Relaxed structures from a DFT study of interstitial H near the interface of amorphous HfO2 on amorphous SiO2

They can include metastable forms and reference structures, such as a clean host or a free molecule. Learned potentials proposed many of the starting structures, and made any amorphous part.

A periodic cell (HHf40O150Si35, net moment 1 μB), relaxed in HSE06:
226
Lattice="11 0 0 0 11 0 0 0 24.3671" pbc="T T T"
O 7.183 3.846 0.115
Si 8.05 2.469 0.203
Hf 8.004 7.483 0.194
Hf 3.377 10.777 0.166
O 1.494 3.182 0.438
Hf 4.322 7.54 0.843
O 0.915 8.798 0.826
O 7.008 1.395 0.901
O 9.401 2.837 1.074
O 6.209 8.166 1.121
O 1.685 0.404 1.161
Hf 10.993 4.373 1.229
O 9.128 8.934 1.312
Hf 7.231 10.188 1.416
Hf 10.781 10.62 1.396
O 4.045 0.936 1.807
O 8.946 0.29 1.935
O 8.537 6.425 1.928
O 3.48 9.313 1.869
Hf 2.359 2.128 2.082
O 0.787 5.951 2.179
O 4.15 3.39 2.522
O 3.683 6.705 2.544
Hf 5.682 1.999 2.701
Hf 1.86 7.762 2.703
O 0.107 1.324 2.879
O 5.87 10.849 2.921
O 7.398 3.08 2.978
Hf 9.184 1.94 3.121
O 9.847 4.235 3.139
O 0.13 9.369 3.12
O 1.365 3.527 3.164
Hf 9.202 8.122 3.212
O 7.485 9.098 3.172
Hf 7.921 5.05 3.358
Hf 3.776 10.486 3.494
Hf 4.044 5.103 3.737
O 6.001 5.454 3.748
O 2.541 1.055 3.879
H 0.218 9.811 3.98
O 8.131 0.614 4.324
Hf 0.415 5.153 4.269
O 10.765 7.138 4.258
O 2.787 8.816 4.325
O 8.239 6.722 4.522
O 5.285 1.73 4.601
O 2.234 5.968 4.579
Hf 6.73 9.998 4.814
Hf 1.063 1.981 4.924
O 9.976 2.301 5.127
O 9.127 9.129 5.195
O 4.741 10.161 5.191
O 3.811 3.851 5.329
O 6.104 8.122 5.447
O 7.71 4.427 5.495
O 0.258 0.105 5.561
O 4.469 6.238 5.621
O 1.215 3.865 5.688
Hf 6.536 6.197 5.826
Hf 9.154 0.341 6.035
O 10.198 5.354 5.976
Hf 9.747 7.362 6.094
Hf 4.072 8.35 6.054
Hf 4.398 2.182 6.326
O 2.345 1.629 6.572
Hf 9.195 3.629 6.596
Hf 2.703 5.149 6.553
O 7.282 10.657 6.663
O 8.368 1.855 7.115
O 8.072 6.82 7.133
O 0.407 8.072 7.06
Hf 0.812 10.092 7.171
O 2.751 9.701 7.295
O 3.088 7.021 7.393
O 4.857 0.544 7.507
O 5.873 2.87 7.56
O 9.797 10.321 7.703
O 5.037 8.707 7.847
O 3.384 3.66 7.92
O 0.009 3.078 7.971
O 1.22 5.506 8.007
O 5.851 5.756 8.047
Hf 6.746 0.977 8.185
Hf 1.815 2.232 8.486
O 8.823 4.254 8.487
O 0.854 0.459 8.642
Hf 1.621 7.422 8.727
Hf 4.01 10.305 8.901
Hf 7.809 6.029 8.982
Hf 5.102 3.986 9.211
Hf 10.829 4.636 9.263
O 9.789 6.467 9.341
Hf 4.883 7.354 9.307
O 3.301 1.238 9.479
O 6.072 10.421 9.546
O 8.411 1.097 9.598
O 3.157 8.455 9.62
O 0.396 8.937 9.559
Hf 10.074 10.78 9.689
O 6.904 7.578 9.81
O 3.827 5.744 9.899
O 5.953 2.181 10.012
O 6.866 4.592 10.166
O 1.383 3.523 10.265
Hf 7.974 2.883 10.542
O 1.093 6.271 10.477
O 9.045 9.25 10.627
O 9.839 3.661 10.882
Hf 10.422 7.683 10.914
O 3.976 3.605 10.982
Hf 7.033 9.342 10.96
O 10.815 0.889 11.094
O 3.871 10.556 11.244
O 5.098 8.319 11.269
Hf 4.187 1.635 11.358
Hf 2.602 5.054 11.421
Hf 0.277 2.582 11.882
O 9.007 6.637 11.942
O 7.326 10.877 12.12
Si 4.171 9.29 12.195
O 2.368 1.855 12.333
O 7.84 2.416 12.402
O 0.379 7.923 12.589
O 5.424 1.542 12.874
Si 6.989 1.171 13.009
O 1.007 4.332 12.955
O 3.482 5.877 12.992
O 7.271 8.203 12.965
O 2.943 8.683 13.047
Si 8.416 7.075 13.351
O 5.219 9.733 13.386
Si 1.849 1.409 13.837
O 0.322 1.885 13.762
O 1.974 10.841 14.016
Si 0.075 7.623 14.133
Si 6.166 8.661 14.122
O 7.731 5.903 14.218
O 9.632 4.17 14.287
O 9.475 7.837 14.318
Si 0.232 4.565 14.406
Si 4.32 6.04 14.356
O 5.354 7.306 14.375
Si 2.324 9.343 14.406
O 7.459 0.894 14.529
O 5.073 4.621 14.605
O 0.422 6.144 14.637
O 2.793 2.148 14.896
O 0.998 8.634 14.973
Si 8.413 4.788 15.182
O 7.049 9.366 15.275
O 3.401 9.325 15.61
O 3.486 6.312 15.737
Si 7.639 10.844 15.717
O 7.221 3.841 15.774
O 0.701 3.87 15.787
Si 5.602 3.933 15.978
O 4.93 2.488 16.283
O 9.161 10.901 16.289
Si 3.387 2.018 16.389
O 9.155 5.463 16.45
O 3.112 0.537 16.94
O 0.275 1.432 16.857
O 6.728 0.29 16.962
Si 0.869 2.948 17.095
Si 3.343 9.963 17.092
O 5.068 4.851 17.221
Si 4.227 6.246 17.186
O 2.468 2.931 17.363
O 5.373 7.368 17.407
Si 9.99 0.643 17.475
O 4.726 9.832 17.844
Si 8.956 5.718 18.024
O 2.322 9.119 18.018
O 7.684 6.62 18.248
Si 6.155 10.419 18.17
O 9.141 1.787 18.277
O 3.129 6.552 18.335
O 0.127 3.486 18.436
O 7.043 9.104 18.496
O 10.235 6.469 18.639
Si 6.481 7.585 18.564
O 10.376 10.551 18.614
O 8.674 4.321 18.776
Si 9.677 3.104 19.066
Si 2.598 7.911 19.075
O 6.043 0.373 19.44
O 1.246 7.579 19.832
O 5.934 7.215 20.041
Si 10.71 7.187 19.996
Si 9.898 10.167 20.119
O 3.645 8.406 20.22
O 9.886 8.559 20.277
O 8.434 10.758 20.437
Si 7.055 0.556 20.66
O 9.712 2.901 20.685
O 7.259 2.135 20.82
Si 4.752 7.592 21.075
O 10.569 6.147 21.237
O 10.91 10.849 21.185
Si 8.401 2.911 21.646
O 4.024 6.267 21.65
O 7.878 4.394 22.004
O 6.316 10.983 21.958
O 5.413 8.519 22.25
O 1.051 1.81 22.531
Si 0.433 0.299 22.632
O 2.712 4.042 22.617
O 5.31 4.242 22.674
Si 3.949 5.115 22.8
Si 10.699 6.477 22.821
O 1.049 7.418 22.906
Si 6.159 9.769 22.97
O 1.649 10.2 23.024
O 8.571 2.121 23.063
Si 6.775 4.71 23.158
Si 2.166 2.689 23.329
O 9.459 7.343 23.279
O 6.8 6.237 23.584
O 3.318 1.649 23.74
Si 1.603 8.656 23.728
O 7.551 9.407 23.715
O 10.794 5.202 23.834
O 3.222 8.665 23.845
O 10.43 0.103 23.855
O 3.9 5.868 24.218
O 5.343 10.361 24.255

A periodic cell (HHf40O150Si35, net moment 1 μB), relaxed in HSE06:
226
Lattice="11 0 0 0 11 0 0 0 24.3671" pbc="T T T"
O 7.244 3.848 0.12
Hf 8.022 7.475 0.142
Si 8.143 2.491 0.214
Hf 3.343 10.81 0.241
O 1.48 3.101 0.442
O 0.944 8.723 0.619
O 7.138 1.382 0.927
Hf 4.341 7.624 0.923
O 9.477 2.886 1.093
O 6.216 8.129 1.139
Hf 10.813 10.357 1.215
O 1.601 0.395 1.252
Hf 0.095 4.447 1.286
O 9.126 8.921 1.255
Hf 7.327 10.229 1.416
O 9.16 0.293 1.946
O 3.978 0.975 1.879
O 8.498 6.428 1.887
O 3.47 9.333 1.931
Hf 2.246 2.175 2.229
O 0.473 6.217 2.275
O 3.407 6.759 2.485
O 4.193 3.394 2.558
Hf 5.7 2.005 2.723
O 1.582 4.057 2.81
O 5.902 10.854 2.895
O 7.435 3.065 2.991
O 0.127 9.255 3.015
O 0.298 1.821 3.08
Hf 9.26 1.976 3.115
O 7.578 9.112 3.131
O 9.832 4.253 3.184
Hf 1.625 7.757 3.178
Hf 9.275 8.094 3.185
Hf 7.867 5.071 3.297
Hf 3.783 10.541 3.526
Hf 3.937 5.116 3.657
O 5.93 5.493 3.67
O 2.549 1.09 4.021
O 8.171 0.604 4.297
Hf 0.341 5.167 4.285
O 10.894 7.246 4.438
H 0.198 10.166 4.353
O 8.323 6.678 4.481
O 2.72 8.895 4.486
O 5.281 1.724 4.609
O 2.155 6.096 4.61
Hf 6.806 9.969 4.793
Hf 0.978 1.882 5.152
O 9.907 2.281 5.193
O 9.021 9.086 5.228
O 4.802 10.136 5.167
O 0.208 10.769 5.163
O 3.807 3.903 5.304
O 6.139 8.105 5.44
O 1.245 3.843 5.549
O 7.635 4.431 5.475
O 4.425 6.288 5.583
Hf 6.5 6.177 5.811
O 10.164 5.358 6
Hf 9.125 0.382 6.066
Hf 4.117 8.382 6.102
Hf 9.731 7.414 6.165
Hf 4.376 2.203 6.32
Hf 9.115 3.656 6.585
Hf 2.715 5.195 6.553
O 2.363 1.525 6.666
O 7.285 10.675 6.664
O 8.304 1.888 7.14
O 8.033 6.804 7.12
O 0.402 8.197 7.082
Hf 0.868 10.252 7.083
O 2.747 9.68 7.339
O 4.84 0.553 7.498
O 3.168 7.017 7.473
O 5.829 2.888 7.559
O 9.873 10.357 7.678
O 0.052 3.126 7.941
O 3.336 3.679 7.898
O 1.189 5.595 7.932
O 5.058 8.753 7.867
O 5.827 5.754 8.024
Hf 6.716 0.99 8.198
O 8.819 4.26 8.489
Hf 1.8 2.231 8.55
O 0.913 0.432 8.719
Hf 1.601 7.509 8.694
Hf 4.003 10.334 8.933
Hf 7.783 6.036 8.981
Hf 5.086 3.991 9.223
Hf 10.838 4.677 9.227
O 9.77 6.5 9.295
Hf 4.85 7.363 9.298
O 3.344 1.284 9.5
O 8.409 1.083 9.591
O 3.149 8.486 9.64
O 0.385 8.951 9.647
O 6.055 10.445 9.563
Hf 10.104 10.755 9.693
O 6.875 7.585 9.794
O 3.839 5.74 9.919
O 5.959 2.195 10.011
O 6.852 4.592 10.15
O 1.376 3.548 10.265
O 1.08 6.276 10.424
Hf 7.991 2.879 10.514
O 9.029 9.241 10.624
O 9.841 3.701 10.856
Hf 10.409 7.661 10.917
O 3.963 3.615 11.003
Hf 7.025 9.344 10.96
O 10.784 0.928 11.081
O 5.085 8.329 11.267
O 3.86 10.576 11.258
Hf 4.185 1.653 11.392
Hf 2.594 5.075 11.423
Hf 0.252 2.612 11.884
O 8.963 6.621 11.914
O 7.322 10.87 12.13
Si 4.158 9.297 12.196
O 2.347 1.858 12.332
O 7.878 2.406 12.378
O 0.387 7.833 12.591
O 5.45 1.57 12.879
Si 7.011 1.179 13.004
O 0.999 4.35 12.959
O 3.47 5.891 12.998
O 7.255 8.199 12.959
O 2.924 8.692 13.04
Si 8.393 7.059 13.333
O 5.205 9.737 13.388
Si 1.822 1.406 13.833
O 0.3 1.902 13.759
O 1.925 10.836 14.008
Si 0.065 7.59 14.14
Si 6.158 8.665 14.119
O 7.711 5.887 14.202
O 9.627 4.17 14.282
O 9.463 7.811 14.294
Si 0.227 4.557 14.418
Si 4.315 6.042 14.36
O 5.347 7.31 14.381
Si 2.3 9.344 14.401
O 7.468 0.907 14.529
O 5.064 4.62 14.595
O 0.416 6.129 14.688
O 2.785 2.121 14.892
O 0.976 8.627 14.962
Si 8.401 4.78 15.171
O 7.047 9.375 15.263
O 3.383 9.327 15.599
O 3.488 6.306 15.747
Si 7.651 10.847 15.706
O 0.697 3.841 15.785
O 7.216 3.822 15.752
Si 5.599 3.918 15.96
O 9.184 10.895 16.247
O 4.933 2.468 16.257
Si 3.393 1.997 16.38
O 9.126 5.462 16.443
O 0.3 1.401 16.853
O 6.768 0.282 16.975
O 3.127 0.523 16.951
Si 0.883 2.922 17.092
Si 3.361 9.949 17.09
O 5.072 4.826 17.212
Si 4.236 6.225 17.191
O 2.482 2.92 17.352
O 5.383 7.344 17.415
Si 10.008 0.609 17.452
O 4.759 9.819 17.816
Si 8.944 5.681 18.025
O 2.355 9.098 18.023
Si 6.188 10.393 18.168
O 9.17 1.744 18.278
O 3.148 6.525 18.348
O 7.668 6.565 18.291
O 0.144 3.461 18.43
O 7.069 9.071 18.484
O 10.224 6.432 18.634
Si 6.486 7.561 18.578
O 10.361 10.482 18.563
O 8.68 4.269 18.753
Si 9.698 3.068 19.058
Si 2.608 7.883 19.079
O 6.08 0.322 19.457
O 1.239 7.543 19.794
Si 10.709 7.148 19.988
O 5.93 7.219 20.058
Si 9.928 10.131 20.089
O 3.63 8.378 20.247
O 9.897 8.527 20.278
O 8.477 10.728 20.465
Si 7.093 0.524 20.675
O 9.749 2.881 20.677
O 7.307 2.102 20.824
Si 4.757 7.589 21.103
O 0.007 10.833 21.076
O 10.565 6.112 21.233
Si 8.445 2.887 21.644
O 4.056 6.264 21.708
O 6.342 0.001 21.988
O 7.894 4.361 21.986
O 5.419 8.545 22.252
Si 0.51 0.287 22.532
O 1.093 1.81 22.485
O 2.748 4.054 22.709
O 5.327 4.229 22.737
O 1.14 7.444 22.709
Si 10.797 6.48 22.802
Si 3.983 5.13 22.879
O 1.767 10.226 22.934
Si 6.133 9.794 22.998
O 8.647 2.127 23.074
Si 6.812 4.692 23.151
O 9.553 7.323 23.317
Si 2.18 2.671 23.357
O 6.855 6.234 23.513
Si 1.685 8.66 23.567
O 3.328 1.604 23.726
O 7.531 9.418 23.739
O 10.477 10.993 23.711
O 10.999 5.258 23.851
O 3.276 8.65 23.872
O 3.973 5.927 24.282
O 5.318 10.375 24.288

A periodic cell (HHf40O150Si35, charge -1), relaxed in HSE06:
226
Lattice="11 0 0 0 11 0 0 0 24.3671" pbc="T T T"
O 7.242 3.842 0.095
Hf 7.999 7.46 0.147
Si 8.114 2.467 0.203
Hf 3.44 10.809 0.175
O 1.554 3.231 0.443
O 7.09 1.384 0.889
Hf 4.359 7.564 0.894
O 1.054 8.759 0.871
O 1.738 0.509 1.127
O 9.452 2.833 1.093
O 6.223 8.12 1.097
Hf 0.02 4.392 1.28
O 8.956 8.881 1.291
Hf 7.275 10.201 1.395
Hf 10.94 10.574 1.583
O 4.063 0.98 1.812
O 3.766 9.364 1.788
O 8.483 6.368 1.901
O 9.025 0.248 1.965
Hf 2.418 2.208 2.087
O 0.641 6.016 2.251
O 3.421 6.762 2.468
O 4.149 3.44 2.558
Hf 5.682 1.973 2.754
H 1.786 9.919 2.897
O 5.92 10.92 2.899
O 0.132 1.27 3.001
O 7.396 3.065 2.965
O 10.816 9.136 3.035
Hf 9.187 1.906 3.123
O 1.302 3.6 3.062
Hf 1.46 7.884 3.087
O 9.798 4.22 3.177
Hf 9.098 8.104 3.2
O 7.423 9.115 3.201
Hf 7.874 5.027 3.318
Hf 3.539 10.405 3.453
Hf 3.982 5.198 3.697
O 5.955 5.541 3.689
O 2.606 1.192 3.914
O 8.124 0.609 4.34
Hf 0.358 5.093 4.307
O 10.853 7.147 4.364
O 8.257 6.669 4.53
O 2.726 8.661 4.497
O 2.176 5.95 4.622
O 5.395 1.755 4.681
Hf 6.632 10.082 4.775
Hf 1.035 1.913 4.959
O 9.94 2.305 5.136
O 4.627 10.154 5.119
O 3.843 3.894 5.316
O 9.082 9.096 5.274
O 7.614 4.409 5.498
O 6.092 8.163 5.464
O 4.443 6.282 5.593
O 0.242 0.138 5.697
O 1.23 3.814 5.666
Hf 6.515 6.222 5.792
Hf 9.132 0.277 6.042
O 10.149 5.31 6.003
Hf 9.726 7.368 6.124
Hf 4.085 8.364 6.097
Hf 4.393 2.203 6.32
Hf 2.709 5.148 6.542
O 2.357 1.611 6.603
Hf 9.101 3.604 6.571
O 7.222 10.656 6.656
O 8.359 1.81 7.13
O 8.035 6.803 7.133
O 0.396 8.037 7.101
Hf 0.772 10.06 7.254
O 2.719 9.676 7.361
O 4.827 0.544 7.519
O 3.147 6.987 7.463
O 5.867 2.86 7.591
O 9.75 10.285 7.757
O 3.377 3.659 7.926
O 5.04 8.731 7.896
O 0.007 3.057 7.977
O 1.216 5.498 7.999
O 5.819 5.746 8.057
Hf 6.727 0.957 8.177
Hf 1.809 2.217 8.483
O 8.793 4.221 8.494
O 0.823 0.456 8.703
Hf 1.634 7.403 8.739
Hf 3.996 10.305 8.928
Hf 7.784 6.008 8.972
Hf 5.082 3.977 9.222
Hf 10.815 4.615 9.237
O 9.763 6.448 9.339
Hf 4.864 7.341 9.312
O 3.289 1.237 9.51
O 8.394 1.093 9.616
O 0.395 8.926 9.566
O 6.07 10.428 9.566
O 3.152 8.447 9.664
Hf 10.041 10.786 9.725
O 6.893 7.56 9.817
O 3.808 5.734 9.923
O 5.934 2.179 10.044
O 6.845 4.589 10.178
O 1.371 3.518 10.271
Hf 7.964 2.884 10.536
O 1.079 6.262 10.476
O 9.036 9.227 10.639
O 9.834 3.655 10.88
Hf 10.418 7.663 10.905
O 3.964 3.599 11.007
Hf 7.023 9.326 10.956
O 10.772 0.869 11.16
O 5.102 8.309 11.289
O 3.879 10.555 11.269
Hf 4.204 1.633 11.372
Hf 2.586 5.042 11.425
Hf 0.27 2.577 11.879
O 9.021 6.613 11.962
O 7.328 10.855 12.128
Si 4.177 9.284 12.21
O 2.365 1.844 12.338
O 7.846 2.404 12.4
O 0.379 7.922 12.584
O 5.44 1.526 12.901
Si 7.007 1.155 13.012
O 1.002 4.331 12.953
O 3.476 5.872 12.995
O 7.274 8.184 12.967
O 2.944 8.685 13.061
Si 8.425 7.067 13.36
O 5.223 9.721 13.407
Si 1.847 1.411 13.84
O 0.325 1.901 13.776
O 1.96 10.842 14.04
Si 0.079 7.62 14.126
Si 6.178 8.646 14.126
O 7.74 5.905 14.242
O 9.631 4.161 14.291
O 9.482 7.841 14.323
Si 0.231 4.558 14.402
Si 4.32 6.032 14.351
O 5.359 7.294 14.382
Si 2.325 9.345 14.418
O 7.519 0.87 14.523
O 5.076 4.614 14.604
O 0.416 6.138 14.632
O 2.801 2.146 14.897
O 1.004 8.622 14.977
Si 8.422 4.781 15.194
O 7.075 9.343 15.274
O 3.406 9.327 15.62
O 3.481 6.302 15.73
Si 7.665 10.822 15.717
O 7.225 3.837 15.782
O 0.71 3.87 15.782
Si 5.606 3.933 15.979
O 4.931 2.49 16.293
O 9.17 10.87 16.344
Si 3.388 2.017 16.391
O 9.177 5.44 16.462
O 6.712 0.277 16.924
O 3.108 0.538 16.944
O 0.277 1.432 16.865
Si 0.87 2.95 17.091
Si 3.345 9.965 17.102
O 5.076 4.859 17.217
Si 4.222 6.246 17.178
O 2.469 2.933 17.363
O 5.351 7.384 17.399
Si 10.008 0.637 17.511
O 4.72 9.852 17.872
Si 8.95 5.718 18.03
O 2.324 9.11 18.016
O 7.666 6.619 18.194
Si 6.162 10.428 18.159
O 9.146 1.792 18.284
O 3.118 6.536 18.322
O 0.124 3.505 18.42
Si 6.474 7.587 18.548
O 7.039 9.105 18.485
O 10.211 6.479 18.663
O 10.434 10.586 18.674
O 8.666 4.323 18.786
Si 9.683 3.113 19.067
Si 2.6 7.897 19.069
O 6.09 0.418 19.4
O 1.248 7.569 19.819
O 5.94 7.196 20.02
Si 10.716 7.184 20.02
O 3.653 8.38 20.205
Si 9.935 10.177 20.174
O 9.909 8.566 20.299
O 8.456 10.757 20.423
Si 7.086 0.569 20.639
O 9.756 2.912 20.68
O 7.311 2.14 20.818
Si 4.764 7.575 21.069
O 10.606 6.138 21.252
O 10.9 10.837 21.289
Si 8.452 2.91 21.651
O 4.054 6.249 21.651
O 6.321 10.987 21.907
O 7.899 4.384 21.987
O 5.417 8.538 22.203
O 1.047 1.795 22.609
O 2.725 4.049 22.608
Si 0.449 0.273 22.746
O 5.319 4.207 22.683
Si 3.972 5.109 22.82
Si 10.747 6.472 22.841
O 1.076 7.444 22.904
Si 6.177 9.776 22.928
O 8.651 2.123 23.061
Si 6.789 4.691 23.14
O 1.72 10.199 23.052
Si 2.195 2.696 23.345
O 9.49 7.322 23.274
O 6.782 6.226 23.515
O 7.557 9.375 23.65
O 3.381 1.674 23.704
Si 1.662 8.658 23.745
O 10.859 5.208 23.853
O 3.277 8.614 23.859
O 10.499 10.999 23.987
O 3.934 5.872 24.23
O 5.393 10.405 24.204

A periodic cell (Hf40O150Si35), relaxed in r2SCAN:
225
Lattice="11 0 0 0 11 0 0 0 24.3671" pbc="T T T"
O 7.197 3.839 0.111
Si 8.059 2.453 0.198
Hf 8.041 7.472 0.171
Hf 3.369 10.76 0.192
O 1.444 3.196 0.502
O 0.933 8.748 0.709
O 7.027 1.371 0.899
Hf 4.35 7.598 0.916
O 9.402 2.829 1.079
O 1.69 0.341 1.222
Hf 10.924 4.408 1.216
O 6.231 8.105 1.16
O 9.091 8.916 1.302
Hf 7.272 10.19 1.422
Hf 10.824 10.48 1.45
O 4.033 0.936 1.849
O 8.59 6.374 1.883
O 3.536 9.323 1.871
O 8.987 0.262 1.955
Hf 2.308 2.094 2.119
O 0.713 5.902 2.254
O 4.141 3.405 2.533
O 3.439 6.738 2.488
Hf 5.676 2.006 2.71
O 0.148 1.339 2.918
O 5.886 10.848 2.929
O 7.395 3.07 2.978
O 0.105 9.146 3.021
Hf 9.214 1.926 3.124
O 9.815 4.202 3.165
Hf 1.578 7.681 3.177
Hf 9.254 8.138 3.224
O 7.524 9.098 3.189
O 1.4 3.499 3.279
Hf 7.892 5.055 3.31
Hf 3.781 10.483 3.491
Hf 3.998 5.134 3.689
O 5.959 5.514 3.669
O 2.558 1.033 3.93
O 8.154 0.607 4.345
Hf 0.362 5.027 4.341
O 10.865 7.102 4.346
O 2.74 8.805 4.426
O 8.297 6.68 4.51
O 5.311 1.737 4.618
O 2.161 6.009 4.596
Hf 6.743 10.005 4.816
Hf 1.079 1.957 4.975
O 9.981 2.343 5.142
O 9.137 9.094 5.234
O 4.746 10.152 5.189
O 3.834 3.888 5.307
O 7.631 4.412 5.487
O 6.132 8.122 5.454
O 4.443 6.279 5.587
O 0.258 0.158 5.665
O 1.255 3.861 5.765
Hf 6.518 6.19 5.818
O 10.157 5.314 6.027
Hf 9.174 0.318 6.052
Hf 9.736 7.353 6.147
Hf 4.102 8.368 6.102
Hf 4.416 2.208 6.333
O 2.387 1.634 6.6
Hf 9.104 3.612 6.599
Hf 2.727 5.157 6.577
O 7.278 10.631 6.679
O 8.366 1.818 7.13
O 8.043 6.815 7.136
O 0.418 8.036 7.084
Hf 0.807 10.065 7.207
O 2.759 9.71 7.317
O 3.124 7.021 7.441
O 4.856 0.55 7.51
O 5.896 2.876 7.577
O 9.779 10.278 7.732
O 3.4 3.676 7.923
O 5.059 8.726 7.873
O 10.985 3.051 7.978
O 1.231 5.494 8.02
O 5.833 5.755 8.036
Hf 6.745 0.958 8.193
Hf 1.805 2.227 8.491
O 8.779 4.223 8.508
O 0.852 0.451 8.667
Hf 1.629 7.406 8.761
Hf 4.004 10.322 8.924
Hf 7.793 6.027 8.993
Hf 5.094 3.988 9.228
Hf 10.813 4.616 9.244
O 9.779 6.463 9.311
Hf 4.871 7.356 9.322
O 3.304 1.253 9.486
O 8.411 1.097 9.618
O 3.155 8.47 9.642
O 0.398 8.929 9.567
O 6.07 10.43 9.569
Hf 10.061 10.777 9.707
O 6.9 7.581 9.818
O 3.803 5.753 9.906
O 5.945 2.183 10.032
O 6.843 4.611 10.193
O 1.374 3.516 10.259
Hf 7.963 2.893 10.545
O 1.077 6.267 10.494
O 9.036 9.243 10.641
O 9.831 3.673 10.89
Hf 10.411 7.67 10.911
O 3.971 3.612 10.999
Hf 7.028 9.342 10.981
O 10.809 0.876 11.121
O 5.094 8.31 11.282
O 3.866 10.561 11.253
Hf 4.188 1.641 11.373
Hf 2.582 5.048 11.436
Hf 0.265 2.582 11.882
O 8.992 6.624 11.937
O 7.327 10.882 12.139
Si 4.163 9.288 12.201
O 2.361 1.855 12.326
O 7.837 2.427 12.412
O 0.361 7.938 12.586
O 5.419 1.548 12.896
O 1.018 4.335 12.948
Si 6.988 1.179 13.027
O 3.47 5.888 12.991
O 7.262 8.203 12.976
O 2.931 8.674 13.045
Si 8.404 7.066 13.351
O 5.212 9.737 13.393
Si 1.848 1.413 13.835
O 0.317 1.889 13.767
O 1.987 10.845 14.025
Si 0.067 7.628 14.133
Si 6.156 8.663 14.137
O 7.717 5.892 14.217
O 9.635 4.168 14.261
O 9.464 7.827 14.324
Si 0.235 4.567 14.399
Si 4.31 6.037 14.358
O 5.344 7.305 14.389
Si 2.324 9.339 14.409
O 7.455 0.902 14.551
O 5.067 4.615 14.596
O 0.427 6.148 14.629
O 2.797 2.167 14.883
O 0.99 8.641 14.977
Si 8.414 4.77 15.168
O 7.037 9.369 15.295
O 3.416 9.302 15.603
O 3.462 6.297 15.736
Si 7.639 10.847 15.738
O 7.223 3.82 15.761
O 0.705 3.873 15.78
Si 5.603 3.924 15.968
O 4.937 2.474 16.278
O 9.17 10.89 16.295
Si 3.389 2.013 16.377
O 9.167 5.432 16.438
O 3.1 0.525 16.91
O 0.281 1.431 16.853
O 6.747 0.297 16.998
Si 0.875 2.95 17.09
Si 3.348 9.953 17.083
O 5.072 4.849 17.212
Si 4.209 6.235 17.184
O 2.476 2.93 17.357
O 5.335 7.381 17.405
Si 9.997 0.641 17.48
O 4.727 9.847 17.847
Si 8.941 5.712 18.008
O 2.324 9.103 18.003
O 7.646 6.595 18.192
Si 6.159 10.414 18.194
O 9.14 1.792 18.272
O 3.111 6.524 18.34
O 0.131 3.497 18.428
O 7.037 9.087 18.512
O 10.207 6.498 18.61
Si 6.461 7.569 18.556
O 10.386 10.561 18.631
O 8.674 4.326 18.789
Si 9.683 3.107 19.065
Si 2.59 7.897 19.068
O 6.031 0.35 19.478
O 1.229 7.58 19.817
O 5.92 7.175 20.034
Si 10.69 7.194 19.978
Si 9.906 10.178 20.139
O 3.639 8.394 20.212
O 9.877 8.568 20.287
O 8.437 10.765 20.454
Si 7.058 0.566 20.682
O 9.737 2.893 20.683
O 7.272 2.149 20.805
Si 4.75 7.588 21.077
O 10.536 6.135 21.206
O 10.92 10.86 21.206
Si 8.423 2.905 21.642
O 4.017 6.285 21.696
O 6.335 0.035 22.011
O 7.897 4.388 22
O 5.428 8.552 22.212
O 1.046 1.827 22.582
Si 0.454 0.295 22.661
O 2.705 4.076 22.708
O 5.31 4.248 22.692
Si 10.724 6.5 22.78
O 1.1 7.413 22.786
Si 3.961 5.141 22.86
Si 6.158 9.782 22.977
O 1.731 10.222 22.982
O 8.593 2.105 23.058
Si 6.789 4.708 23.15
O 9.507 7.394 23.263
Si 2.145 2.715 23.398
O 6.835 6.245 23.542
Si 1.636 8.649 23.643
O 7.544 9.396 23.725
O 3.293 1.677 23.841
O 10.803 5.231 23.813
O 10.477 0.034 23.891
O 3.253 8.615 23.856
O 3.961 5.905 24.278
O 5.336 10.336 24.278
